Relaxed structures: I4mm BaSrTi2O6(110) [perovskite (100)] on F-43m CdS(110)

3 cells of BaSrTi2O6(110) on 4 of CdS(110), with [001] along [1-10]; the film is strained by +4.6% and −0.9% in the plane and −0.8% along its normal. The learned potential PET-MAD placed the film on the substrate, for up to three pairs of terminations. DFT then relaxed up to 6 Å on each side of the interface, with the rest of the substrate held and the rest of the film rigid, and the same atoms of each slab alone.

The strained slab of I4mm BaSrTi2O6(110) [perovskite (100)] alone (15 Ba, 90 O, 15 Sr and 30 Ti atoms), relaxed in r2SCAN+rVV10:
150
Lattice="-8.2902 0 0 -4.1451 -11.7241 0 0 0 30.72" pbc="T T F"
O -10.424 -10.864 6.597
O -6.325 -10.864 6.559
O -10.47 -6.956 6.559
O -6.279 -6.956 6.597
O -6.325 -3.048 6.559
O -2.134 -3.048 6.597
O -4.303 -8.978 6.701
Ti -10.214 -8.908 6.735
O -8.449 -8.851 6.703
Ti -6.068 -8.939 6.734
O -8.448 -5.07 6.701
Ti -6.069 -5 6.735
Ti -1.923 -5.031 6.734
O -4.304 -4.943 6.703
O -4.303 -1.162 6.701
Ti -6.068 -1.123 6.734
Ti -1.924 -1.092 6.735
O -8.449 -1.035 6.703
Sr -3.996 -10.873 8.438
Sr -8.141 -6.965 8.438
Sr -3.996 -3.057 8.438
Ba -8.232 -10.872 8.5
Ba -4.087 -6.964 8.5
Ba -8.232 -3.056 8.5
O -10.424 -8.918 8.575
O -6.276 -8.911 8.575
O -6.279 -5.01 8.575
O -2.131 -5.003 8.575
O -6.276 -1.095 8.575
O -2.134 -1.102 8.575
O -10.437 -10.868 10.507
O -6.277 -10.868 10.55
Ti -10.213 -8.922 10.55
O -8.403 -8.932 10.539
O -4.26 -8.898 10.547
O -10.423 -6.96 10.55
O -6.291 -6.96 10.507
O -8.405 -4.989 10.547
Ti -6.068 -5.014 10.55
O -4.258 -5.024 10.539
O -6.277 -3.052 10.55
O -2.146 -3.052 10.507
O -8.403 -1.116 10.539
O -4.26 -1.081 10.547
Ti -1.923 -1.106 10.55
Ti -6.069 -8.92 10.55
Ti -1.924 -5.012 10.55
Ti -6.069 -1.103 10.55
Sr -8.143 -10.868 12.479
Ba -4.079 -10.871 12.479
O -10.41 -8.905 12.48
O -6.279 -8.928 12.48
Ba -8.224 -6.963 12.479
Sr -3.997 -6.96 12.479
O -6.265 -4.997 12.48
O -2.134 -5.02 12.48
Sr -8.143 -3.052 12.479
Ba -4.079 -3.055 12.479
O -6.279 -1.112 12.48
O -2.12 -1.089 12.48
O -10.418 -10.865 14.449
O -6.275 -10.865 14.422
Ti -10.221 -8.922 14.434
O -8.392 -8.901 14.445
Ti -6.076 -8.923 14.433
O -4.246 -8.904 14.428
O -10.42 -6.957 14.422
O -6.273 -6.957 14.449
O -8.391 -4.996 14.428
Ti -6.076 -5.014 14.434
O -4.246 -4.993 14.445
Ti -1.931 -5.015 14.433
O -6.275 -3.049 14.422
O -2.128 -3.049 14.449
O -8.392 -1.085 14.445
Ti -6.076 -1.107 14.433
O -4.246 -1.088 14.428
Ti -1.931 -1.106 14.434
Ba -8.224 -10.871 16.391
Sr -3.997 -10.868 16.391
O -10.424 -8.928 16.392
O -6.265 -8.905 16.392
Sr -8.143 -6.96 16.391
Ba -4.079 -6.963 16.391
O -6.279 -5.02 16.392
O -2.12 -4.997 16.392
Ba -8.224 -3.055 16.391
Sr -3.997 -3.052 16.391
O -6.265 -1.089 16.392
O -2.134 -1.112 16.392
O -10.42 -10.865 18.334
Ti -10.221 -8.923 18.345
O -8.391 -8.904 18.34
Ti -6.076 -8.922 18.347
O -6.275 -6.957 18.334
Ti -6.076 -5.015 18.345
O -4.246 -4.996 18.34
Ti -1.931 -5.014 18.347
O -2.13 -3.049 18.334
O -8.391 -1.088 18.34
Ti -6.076 -1.106 18.347
Ti -1.931 -1.107 18.345
O -6.273 -10.865 18.362
O -4.246 -8.901 18.357
O -10.418 -6.957 18.362
O -8.392 -4.993 18.357
O -6.273 -3.049 18.362
O -4.246 -1.085 18.357
Sr -8.117 -10.871 20.269
Ba -4.072 -10.869 20.256
O -6.288 -8.957 20.286
O -10.425 -8.871 20.285
Ba -8.216 -6.961 20.256
Sr -3.972 -6.963 20.269
O -6.279 -4.963 20.285
O -2.143 -5.049 20.286
Sr -8.117 -3.055 20.269
Ba -4.072 -3.053 20.256
O -6.288 -1.141 20.286
O -2.135 -1.055 20.285
O -10.399 -10.867 22.195
O -6.254 -6.959 22.195
O -2.109 -3.051 22.195
O -6.203 -10.867 22.305
Ti -10.215 -8.924 22.289
O -8.357 -8.947 22.272
Ti -6.071 -8.91 22.288
O -4.213 -8.878 22.267
O -10.348 -6.959 22.305
O -8.358 -4.97 22.267
Ti -6.069 -5.016 22.289
O -4.212 -5.038 22.272
Ti -1.925 -5.002 22.288
O -6.203 -3.051 22.305
O -8.357 -1.131 22.272
Ti -6.071 -1.094 22.288
O -4.213 -1.062 22.267
Ti -1.924 -1.108 22.289
Sr -3.95 -10.869 23.89
Sr -8.096 -6.961 23.89
Sr -3.95 -3.053 23.89
Ba -8.177 -10.87 24.171
O -10.454 -8.999 24.163
O -6.306 -8.827 24.162
Ba -4.032 -6.962 24.171
O -6.309 -5.091 24.163
O -2.161 -4.919 24.162
Ba -8.177 -3.054 24.171
O -2.163 -1.183 24.163
O -6.306 -1.011 24.162

The interface (15 Ba, 44 Cd, 90 O, 44 S, 15 Sr and 30 Ti atoms), relaxed in r2SCAN+rVV10:
238
Lattice="-8.2902 0 0 -4.1451 -11.7241 0 0 0 56" pbc="T T F"
S -10.355 -10.134 7.457
S -6.21 -10.134 7.457
S -6.21 -4.272 7.457
S -2.065 -4.272 7.457
Cd -8.283 -11.281 8.106
Cd -4.138 -11.281 8.106
Cd -8.283 -5.42 8.106
Cd -4.138 -5.42 8.106
Cd -10.358 -8.759 9.554
Cd -6.213 -8.759 9.554
Cd -6.213 -2.897 9.554
Cd -2.067 -2.897 9.554
S -8.285 -7.306 9.723
S -4.14 -7.306 9.723
S -8.285 -1.444 9.723
S -4.14 -1.444 9.723
S -10.359 -10.213 11.694
S -6.214 -10.213 11.694
S -6.214 -4.351 11.694
S -2.069 -4.351 11.694
Cd -8.287 -11.676 11.789
Cd -4.142 -11.676 11.789
Cd -8.287 -5.814 11.789
Cd -4.142 -5.814 11.789
Cd -10.363 -8.793 13.799
Cd -6.218 -8.793 13.799
S -8.29 -7.327 13.799
S -4.145 -7.327 13.799
Cd -6.218 -2.931 13.799
Cd -2.073 -2.931 13.799
S -8.29 -1.466 13.799
S -4.145 -1.466 13.799
S -10.363 -10.258 15.871
S -6.218 -10.258 15.871
Cd -8.29 -5.862 15.871
Cd -4.145 -5.862 15.871
S -6.218 -4.396 15.871
S -2.072 -4.396 15.871
Cd -4.145 0 15.871
Cd 0 0 15.871
Cd -10.363 -8.793 17.944
Cd -6.218 -8.793 17.944
S -8.29 -7.327 17.944
S -4.145 -7.327 17.944
Cd -6.218 -2.931 17.944
Cd -2.073 -2.931 17.944
S -8.29 -1.466 17.944
S -4.145 -1.466 17.944
S -10.363 -10.258 20.016
S -6.218 -10.258 20.016
Cd -8.29 -5.862 20.016
Cd -4.145 -5.862 20.016
S -6.218 -4.396 20.016
S -2.072 -4.396 20.016
Cd -4.145 0 20.016
Cd 0 0 20.016
Cd -10.363 -8.793 22.089
Cd -6.218 -8.793 22.089
S -8.29 -7.327 22.089
S -4.145 -7.327 22.089
Cd -6.218 -2.931 22.089
Cd -2.073 -2.931 22.089
S -8.29 -1.466 22.089
S -4.145 -1.466 22.089
S -10.364 -10.298 24.117
S -6.218 -10.318 24.078
Cd -8.308 -5.809 24.083
Cd -4.126 -5.81 24.086
S -6.217 -4.371 24.181
S -2.073 -4.323 24.202
Cd -8.285 -0.046 24.23
Cd -4.152 -0.046 24.231
Cd -6.216 -8.779 26.096
S -8.318 -7.348 26.117
S -4.123 -7.337 26.125
Cd -10.372 -8.872 26.197
Cd -6.208 -2.866 26.232
Cd -2.078 -2.713 26.197
S -8.239 -1.399 26.395
S -4.193 -1.381 26.41
Cd -8.323 -5.427 27.653
Cd -4.109 -5.44 27.696
S -6.191 -10.36 27.971
S -10.376 -10.167 28.294
S -6.221 -4.375 28.342
S -2.07 -4.199 28.285
Cd -4.114 -11.617 28.573
Cd -8.293 -11.542 28.566
O -8.378 -0.302 30.728
O -4.131 -0.163 30.749
Ba -6.115 -2.154 30.871
Ba -6.131 -9.782 30.959
O -8.307 -7.905 30.985
O -4.22 -7.76 30.987
Ba -10.257 -5.98 30.964
O -4.194 -4.136 31.005
O -8.323 -4.008 31.001
Sr -1.911 -2.137 31.093
Sr -10.21 -9.807 31.184
Sr -6.055 -5.936 31.173
O -4.115 -9.91 32.737
O -6.29 -0.146 32.749
O -8.308 -9.917 32.815
Ti -8.128 -7.9 32.832
Ti -3.998 -7.888 32.829
Ti -8.139 -4.014 32.83
Ti -3.983 -4.03 32.833
O -4.14 -2.055 32.801
Ti -8.129 -0.132 32.822
Ti -3.965 -0.123 32.817
O -2.128 -0.104 32.796
O -10.42 -7.898 32.876
O -6.269 -7.937 32.901
O -8.284 -5.972 32.914
O -6.271 -3.979 32.882
O -2.119 -4.04 32.872
O -8.33 -2.048 32.857
O -4.151 -5.969 32.985
Ba -10.273 -9.878 34.827
Sr -6.049 -9.855 34.83
O -4.201 -8.006 34.833
O -8.328 -7.943 34.839
Sr -10.185 -5.97 34.841
O -8.337 -4.017 34.848
O -4.19 -3.957 34.847
Sr -6.038 -2.1 34.819
Ba -1.984 -2.078 34.835
O -8.299 -0.074 34.758
O -4.172 -0.141 34.764
Ba -6.132 -5.967 34.861
O -4.182 -9.88 36.748
O -8.327 -5.972 36.748
O -4.182 -2.064 36.748
O -8.325 -9.88 36.776
O -10.443 -7.918 36.754
Ti -8.128 -7.937 36.76
O -6.298 -7.916 36.771
Ti -3.983 -7.937 36.759
O -4.18 -5.972 36.776
Ti -8.128 -4.029 36.759
O -6.298 -4.01 36.754
Ti -3.983 -4.029 36.76
O -2.153 -4.008 36.771
O -8.325 -2.064 36.776
Ti -8.128 -0.121 36.76
O -6.298 -0.1 36.771
Ti -3.983 -0.121 36.759
O -2.153 -0.102 36.754
Sr -10.194 -9.882 38.717
Ba -6.131 -9.885 38.717
O -8.331 -7.943 38.719
O -4.172 -7.919 38.718
Ba -10.276 -5.977 38.717
Sr -6.049 -5.974 38.717
O -8.317 -4.011 38.718
O -4.186 -4.035 38.719
Ba -6.131 -2.069 38.717
Sr -1.904 -2.066 38.717
O -8.331 -0.127 38.719
O -4.172 -0.103 38.718
O -8.327 -9.88 40.66
O -4.18 -9.88 40.688
O -10.444 -7.916 40.683
Ti -8.128 -7.937 40.671
O -6.298 -7.918 40.667
Ti -3.983 -7.937 40.673
O -8.325 -5.972 40.688
O -4.182 -5.972 40.66
Ti -8.128 -4.029 40.673
O -6.298 -4.008 40.683
Ti -3.983 -4.029 40.671
O -2.153 -4.01 40.667
O -8.327 -2.064 40.66
O -4.18 -2.064 40.688
Ti -8.128 -0.121 40.671
O -6.298 -0.102 40.667
Ti -3.983 -0.121 40.673
O -2.153 -0.1 40.683
Ba -10.276 -9.885 42.629
Sr -6.049 -9.882 42.629
O -8.317 -7.919 42.631
O -4.186 -7.943 42.631
Sr -10.194 -5.974 42.629
Ba -6.131 -5.977 42.629
O -8.331 -4.035 42.631
O -4.172 -4.011 42.631
Sr -6.049 -2.066 42.629
Ba -1.986 -2.069 42.629
O -8.317 -0.103 42.631
O -4.186 -0.127 42.631
O -8.345 -9.882 44.602
O -4.194 -9.882 44.558
O -10.461 -7.914 44.563
Ti -8.121 -7.934 44.558
O -6.316 -7.941 44.572
Ti -3.977 -7.932 44.557
O -8.34 -5.974 44.558
O -4.2 -5.974 44.602
Ti -8.122 -4.024 44.557
O -6.316 -4.006 44.563
Ti -3.976 -4.026 44.558
O -2.171 -4.033 44.572
O -8.345 -2.066 44.602
O -4.194 -2.066 44.558
Ti -8.121 -0.118 44.558
O -6.316 -0.124 44.572
Ti -3.977 -0.116 44.557
O -2.171 -0.098 44.563
O -8.332 -7.932 46.531
O -4.183 -7.925 46.531
O -8.329 -4.017 46.531
O -4.187 -4.024 46.531
O -4.183 -0.109 46.531
O -0.042 -0.116 46.531
Ba -6.136 -9.885 46.606
Ba -10.281 -5.977 46.606
Ba -6.136 -2.069 46.606
Sr -10.186 -9.884 46.665
Sr -6.041 -5.976 46.665
Sr -1.896 -2.068 46.665
O -10.5 -7.995 48.413
Ti -3.973 -7.956 48.375
Ti -8.116 -7.921 48.374
O -6.352 -7.856 48.409
O -6.355 -4.087 48.413
Ti -8.118 -4.048 48.375
Ti -3.971 -4.013 48.374
O -2.207 -3.948 48.409
O -2.21 -0.178 48.413
Ti -8.116 -0.105 48.374
Ti -3.973 -0.14 48.375
O -6.352 -0.04 48.409
O -8.324 -9.873 48.523
O -4.179 -5.965 48.523
O -8.324 -2.057 48.523
O -4.237 -9.877 48.562
O -8.382 -5.968 48.562
O -4.237 -2.061 48.562

The strained slab of I4mm BaSrTi2O6(110) [perovskite (100)] alone (15 Ba, 90 O, 15 Sr and 30 Ti atoms), relaxed in r2SCAN+rVV10:
150
Lattice="-8.2902 0 0 -4.1451 -11.7241 0 0 0 30.72" pbc="T T F"
Ba -6.092 -9.853 6.547
Ba -10.238 -5.944 6.547
Ba -6.096 -2.036 6.547
O -8.357 -11.716 6.551
O -8.359 -7.983 6.551
O -4.21 -7.809 6.55
O -4.214 -4.077 6.55
O -8.356 -3.9 6.55
O -0.067 -0.168 6.55
Sr -10.161 -9.851 6.825
Sr -6.015 -5.943 6.824
Sr -1.868 -2.035 6.825
O -4.112 -9.85 8.413
Ti -8.128 -7.907 8.428
O -6.27 -7.938 8.45
Ti -3.984 -7.89 8.429
O -8.257 -5.942 8.413
Ti -8.129 -3.983 8.429
Ti -3.983 -3.997 8.428
O -2.125 -4.03 8.45
O -4.112 -2.034 8.413
Ti -8.128 -0.09 8.429
Ti -3.985 -0.075 8.428
O -8.319 -9.85 8.522
O -10.416 -7.855 8.455
O -4.174 -5.942 8.521
O -6.271 -3.947 8.454
O -8.319 -2.034 8.522
O -6.27 -0.122 8.451
O -2.126 -0.039 8.454
O -8.332 -7.855 10.429
O -4.196 -7.937 10.428
O -8.341 -4.029 10.428
O -4.187 -3.946 10.429
O -4.196 -0.121 10.428
O -0.043 -0.038 10.429
Ba -10.279 -9.851 10.467
Sr -6.039 -9.854 10.451
Sr -10.184 -5.945 10.451
Ba -6.134 -5.944 10.467
Sr -6.038 -2.038 10.451
Ba -1.99 -2.035 10.467
O -8.332 -9.847 12.388
O -4.189 -9.846 12.36
O -10.45 -7.885 12.366
Ti -8.135 -7.903 12.373
O -6.305 -7.882 12.383
Ti -3.99 -7.904 12.371
O -8.334 -5.938 12.36
O -4.187 -5.938 12.388
Ti -8.135 -3.996 12.371
O -6.305 -3.977 12.366
Ti -3.99 -3.995 12.373
O -2.16 -3.974 12.383
O -8.332 -2.03 12.388
O -4.189 -2.03 12.36
Ti -8.135 -0.087 12.373
O -6.305 -0.066 12.383
Ti -3.99 -0.088 12.371
O -2.16 -0.069 12.366
Ba -6.138 -9.852 14.329
Sr -10.201 -9.849 14.329
O -8.338 -7.909 14.331
O -4.179 -7.886 14.33
Ba -10.283 -5.944 14.329
Sr -6.056 -5.941 14.329
O -8.324 -3.978 14.33
O -4.193 -4.001 14.331
Ba -6.138 -2.036 14.329
Sr -1.911 -2.033 14.329
O -4.179 -0.07 14.33
O -0.048 -0.093 14.331
O -8.334 -9.846 16.272
O -4.187 -9.847 16.3
O -10.45 -7.882 16.295
Ti -8.135 -7.904 16.283
O -6.305 -7.885 16.279
Ti -3.99 -7.903 16.285
O -8.332 -5.938 16.3
O -4.189 -5.938 16.272
Ti -8.135 -3.995 16.285
O -6.305 -3.974 16.295
Ti -3.99 -3.996 16.283
O -2.16 -3.977 16.279
O -8.334 -2.03 16.272
O -4.187 -2.03 16.3
Ti -8.135 -0.088 16.283
O -6.305 -0.069 16.279
Ti -3.99 -0.087 16.285
O -2.16 -0.066 16.295
Ba -10.283 -9.852 18.242
Sr -6.056 -9.849 18.242
O -8.324 -7.886 18.243
O -4.193 -7.909 18.243
Sr -10.201 -5.941 18.242
Ba -6.138 -5.944 18.242
O -8.338 -4.001 18.243
O -4.179 -3.978 18.243
Sr -6.056 -2.033 18.242
Ba -1.993 -2.036 18.242
O -4.193 -0.093 18.243
O -0.034 -0.07 18.243
O -8.352 -9.848 20.215
O -4.201 -9.849 20.17
O -10.468 -7.88 20.175
Ti -8.128 -7.901 20.17
O -6.322 -7.907 20.184
Ti -3.984 -7.898 20.17
O -8.347 -5.941 20.17
O -4.207 -5.94 20.215
Ti -8.129 -3.99 20.17
O -6.323 -3.972 20.175
Ti -3.983 -3.993 20.17
O -2.178 -3.999 20.184
O -8.352 -2.032 20.215
O -4.201 -2.033 20.17
Ti -8.128 -0.085 20.17
O -6.322 -0.091 20.184
Ti -3.984 -0.082 20.17
O -2.178 -0.064 20.175
O -8.339 -7.898 22.143
O -4.19 -7.891 22.143
O -8.335 -3.983 22.143
O -4.194 -3.99 22.143
O -4.19 -0.075 22.143
O -0.049 -0.082 22.143
Ba -6.143 -9.852 22.219
Ba -10.288 -5.944 22.219
Ba -6.143 -2.036 22.219
Sr -10.193 -9.85 22.277
Sr -6.048 -5.942 22.277
Sr -1.903 -2.034 22.277
O -10.507 -7.961 24.025
Ti -8.123 -7.888 23.986
Ti -3.98 -7.922 23.987
O -6.359 -7.823 24.021
O -6.362 -4.053 24.025
Ti -8.125 -4.014 23.987
Ti -3.978 -3.98 23.986
O -2.213 -3.915 24.021
Ti -8.123 -0.072 23.986
Ti -3.98 -0.106 23.987
O -2.217 -0.145 24.025
O -6.359 -0.007 24.021
O -8.331 -9.839 24.135
O -4.186 -5.931 24.135
O -8.331 -2.023 24.135
O -4.244 -9.843 24.174
O -8.389 -5.935 24.174
O -4.244 -2.027 24.174
